Relaxed structures: CaFI on BiTeI

In the stack, the two sheets are strained by up to about 3% to share a cell.

The stack (Bi12Ca24F24I36Te12), relaxed in r2SCAN+rVV10:
108
Lattice="12.8384 0 0 -4.6921 15.1137 0 0 0 27.431" pbc="T T F"
Te -0.087 2.5 6.984
Te 4.189 2.498 6.986
Te 8.466 2.503 6.984
Te 1.944 6.272 6.979
Te 6.22 6.276 6.979
Te 10.506 6.277 6.978
Te -0.301 10.055 6.98
Te 3.973 10.057 6.978
Te 8.259 10.062 6.977
Te -2.54 13.838 6.986
Te 1.735 13.839 6.986
Te 6.015 13.845 6.982
Bi -0.002 0.001 8.716
Bi 4.28 0.002 8.723
Bi 2.033 3.78 8.718
Bi 6.314 3.777 8.713
Bi 10.594 3.777 8.711
Bi -0.206 7.556 8.709
Bi 4.07 7.554 8.707
Bi 8.355 7.554 8.7
Bi -2.446 11.336 8.709
Bi 1.83 11.333 8.715
Bi 6.111 11.333 8.703
Bi 3.866 15.112 8.716
I 2.132 1.274 10.834
I 6.408 1.287 10.828
I 10.69 1.277 10.814
I -0.096 5.05 10.812
I 4.175 5.071 10.82
I 8.464 5.068 10.792
I -2.349 8.819 10.784
I 1.924 8.842 10.809
I 6.203 8.85 10.774
I -0.327 12.609 10.824
I 3.944 12.623 10.802
I 8.227 12.6 10.796
I 8.673 0.794 14.605
I -0.276 2.067 14.603
I 3.608 3.31 14.611
I 7.485 4.568 14.636
I -1.467 5.848 14.614
I 2.439 7.088 14.607
I -2.629 9.633 14.644
I 1.269 10.877 14.602
I 5.173 12.127 14.624
I -3.784 13.409 14.633
I 0.094 14.656 14.606
I 6.331 8.345 14.656
Ca 2.255 0.802 16.256
Ca 6.14 2.056 16.257
Ca 10.032 3.316 16.258
Ca 1.08 4.577 16.255
Ca 4.966 5.833 16.263
Ca 8.86 7.095 16.267
Ca -0.091 8.357 16.259
Ca 3.794 9.616 16.261
Ca 7.687 10.878 16.268
Ca -1.263 12.139 16.26
Ca 2.623 13.395 16.255
Ca 6.513 14.656 16.258
F 0.31 0.172 17.512
F 6.73 0.168 17.518
F 4.2 1.428 17.51
F 10.619 1.428 17.515
F 1.666 2.69 17.517
F 8.087 2.687 17.51
F -0.862 3.948 17.509
F 5.554 3.945 17.522
F 3.025 5.206 17.509
F 9.447 5.205 17.518
F 0.494 6.468 17.515
F 6.913 6.465 17.516
F -2.034 7.726 17.513
F 4.38 7.725 17.521
F 1.853 8.985 17.507
F 8.274 8.985 17.523
F -0.676 10.247 17.517
F 5.739 10.247 17.514
F -3.208 11.507 17.516
F 3.209 11.505 17.516
F 0.682 12.764 17.507
F 7.099 12.766 17.519
F -1.85 14.026 17.519
F 4.567 14.025 17.508
Ca 8.672 0.8 18.766
Ca -0.276 2.06 18.766
Ca 3.612 3.317 18.766
Ca 7.499 4.577 18.765
Ca -1.449 5.837 18.766
Ca 2.439 7.096 18.766
Ca 6.326 8.357 18.764
Ca -2.622 9.617 18.765
Ca 1.266 10.876 18.766
Ca 5.153 12.136 18.766
Ca -3.795 13.396 18.765
Ca 0.093 14.654 18.766
I 2.254 0.8 20.412
I 6.142 2.059 20.412
I 10.031 3.318 20.411
I 1.081 4.578 20.411
I 4.968 5.838 20.412
I 8.858 7.096 20.411
I -0.091 8.356 20.411
I 3.795 9.616 20.412
I 7.684 10.875 20.412
I -1.264 12.135 20.412
I 2.623 13.394 20.411
I 6.511 14.654 20.411
